Relaxed structures: Fm-3m Co(100) on P4/mbm Hf3Si2(100)

4 cells of Co(100) on 1 of Hf3Si2(100), with [001] along [001]; the film is strained by +4.1% and −0.3% in the plane and −2.1% along its normal. The learned potential PET-MAD placed the film on the substrate, for up to three pairs of terminations. DFT then relaxed up to 6 Å on each side of the interface, with the rest of the substrate held and the rest of the film rigid, and the same atoms of each slab alone.

The interface (Co28Hf12Si8), relaxed in r2SCAN+rVV10:
48
Lattice="3.6444 0 0 0 6.9865 0 0 0 38.4" pbc="T T F"
Hf 3.643 0.05 6.892
Si 3.644 2.673 7.64
Hf 1.821 4.725 8.027
Hf 1.822 1.208 9.069
Si 0 6.121 9.416
Hf 3.643 3.501 10.278
Si 0.001 0.863 11.148
Hf 1.822 5.775 11.494
Hf 1.822 2.283 12.553
Si 0 4.357 12.899
Hf 0 0 13.763
Si 0 2.629 14.627
Hf 1.822 4.71 14.981
Hf 1.822 1.182 16.01
Si 0 6.087 16.417
Hf 3.644 3.467 17.223
Si 3.644 0.828 18.021
Hf 1.822 5.807 18.681
Hf 1.822 2.217 19.388
Si 3.644 4.178 19.884
Co 3.643 6.102 21.199
Co 1.821 4.276 21.316
Co 1.821 0.629 21.367
Co 3.644 2.351 21.413
Co 1.821 2.454 22.975
Co 3.643 4.242 22.955
Co 1.821 5.932 23.026
Co 3.643 0.665 23.066
Co 1.821 0.703 24.709
Co 3.643 2.462 24.683
Co 1.821 4.185 24.693
Co 3.643 5.915 24.714
Co 3.643 0.696 26.408
Co 1.821 2.442 26.408
Co 3.643 4.189 26.408
Co 1.821 5.936 26.408
Co 1.821 0.696 28.123
Co 3.643 2.442 28.123
Co 1.821 4.189 28.123
Co 3.643 5.936 28.123
Co 3.643 0.696 29.837
Co 1.821 2.442 29.837
Co 3.643 4.189 29.837
Co 1.821 5.936 29.837
Co 1.821 0.696 31.552
Co 3.643 2.442 31.552
Co 1.821 4.189 31.552
Co 3.643 5.936 31.552

The strained slab of Fm-3m Co(100) alone (Co28), relaxed in r2SCAN+rVV10:
28
Lattice="3.6444 0 0 0 6.9865 0 0 0 24" pbc="T T F"
Co 1.821 0.669 6.91
Co 3.644 2.416 6.91
Co 1.821 4.162 6.91
Co 3.644 5.909 6.91
Co 3.644 0.669 8.574
Co 1.821 2.416 8.574
Co 3.644 4.162 8.574
Co 1.821 5.909 8.574
Co 1.821 0.669 10.284
Co 3.644 2.416 10.284
Co 1.821 4.162 10.284
Co 3.644 5.909 10.284
Co 3.644 0.669 12
Co 1.821 2.416 12
Co 3.644 4.162 12
Co 1.821 5.909 12
Co 1.821 0.669 13.714
Co 3.644 2.416 13.714
Co 1.821 4.162 13.714
Co 3.644 5.909 13.714
Co 3.644 0.669 15.429
Co 1.821 2.416 15.429
Co 3.644 4.162 15.429
Co 1.821 5.909 15.429
Co 1.821 0.669 17.144
Co 3.644 2.416 17.144
Co 1.821 4.162 17.144
Co 3.644 5.909 17.144

The interface (Co28Hf12Si8), relaxed in r2SCAN+rVV10:
48
Lattice="3.6444 0 0 0 6.9865 0 0 0 38.4" pbc="T T F"
Hf 1.819 1.184 7.005
Si 3.642 6.174 7.245
Hf 3.641 3.489 8.011
Si 3.642 0.877 8.961
Hf 1.821 5.804 9.315
Hf 1.821 2.3 10.328
Si 3.644 4.351 10.688
Hf 3.641 6.985 11.569
Si 0 2.629 12.41
Hf 1.822 4.703 12.756
Hf 1.822 1.21 13.829
Si 0 6.122 14.175
Hf 0 3.479 15.01
Si 0 0.865 15.93
Hf 1.822 5.81 16.238
Hf 1.822 2.285 17.318
Si 0 4.346 17.527
Hf 0 6.965 18.729
Hf 1.822 4.657 19.419
Si 0 2.613 19.501
Co 1.823 2.598 21.121
Co 0.001 0.976 21.213
Co 0.001 4.539 21.224
Co 1.823 6.435 21.169
Co 0.001 2.752 22.846
Co 1.823 4.497 22.779
Co 1.823 1.037 22.944
Co 0.001 6.271 22.871
Co 0.001 4.509 24.54
Co 0.001 1.022 24.58
Co 1.823 2.79 24.556
Co 1.823 6.236 24.553
Co 1.823 1.019 26.265
Co 0.001 2.766 26.265
Co 1.823 4.513 26.265
Co 0.001 6.259 26.265
Co 0.001 1.019 27.98
Co 1.823 2.766 27.98
Co 0.001 4.513 27.98
Co 1.823 6.259 27.98
Co 1.823 1.019 29.694
Co 0.001 2.766 29.694
Co 1.823 4.513 29.694
Co 0.001 6.259 29.694
Co 0.001 1.019 31.409
Co 1.823 2.766 31.409
Co 0.001 4.513 31.409
Co 1.823 6.259 31.409

The interface (Co28Hf12Si8), relaxed in r2SCAN+rVV10:
48
Lattice="3.6444 0 0 0 6.9865 0 0 0 38.4" pbc="T T F"
Si 0.001 2.727 6.894
Hf 1.821 4.595 7.3
Hf 1.821 1.242 8.212
Si 0 6.122 8.546
Hf 3.643 3.494 9.497
Si 0 0.864 10.289
Hf 1.822 5.783 10.655
Hf 1.822 2.263 11.734
Si 0 4.357 12.069
Hf 0 0 12.934
Si 0 2.629 13.798
Hf 1.822 4.703 14.144
Hf 1.823 1.187 15.214
Si 0.001 6.069 15.555
Hf 0.002 3.443 16.465
Si 0.002 0.803 17.23
Hf 1.824 5.646 17.613
Hf 1.825 2.172 18.776
Si 0.003 4.135 19.271
Hf 0.004 6.897 19.733
Co 1.828 3.844 21.04
Co 0.005 2.182 21.097
Co 1.827 0.315 21.393
Co 0.006 5.288 21.526
Co 0.006 0.29 22.918
Co 1.828 2.096 22.869
Co 1.829 5.445 22.986
Co 0.006 3.631 23.072
Co 1.829 0.244 24.631
Co 0.007 1.936 24.68
Co 1.829 3.71 24.697
Co 0.007 5.482 24.658
Co 0.007 0.219 26.369
Co 1.829 1.966 26.369
Co 0.007 3.712 26.369
Co 1.829 5.459 26.369
Co 1.829 0.219 28.083
Co 0.007 1.966 28.083
Co 1.829 3.712 28.083
Co 0.007 5.459 28.083
Co 0.007 0.219 29.797
Co 1.829 1.966 29.797
Co 0.007 3.712 29.797
Co 1.829 5.459 29.797
Co 1.829 0.219 31.512
Co 0.007 1.966 31.512
Co 1.829 3.712 31.512
Co 0.007 5.459 31.512
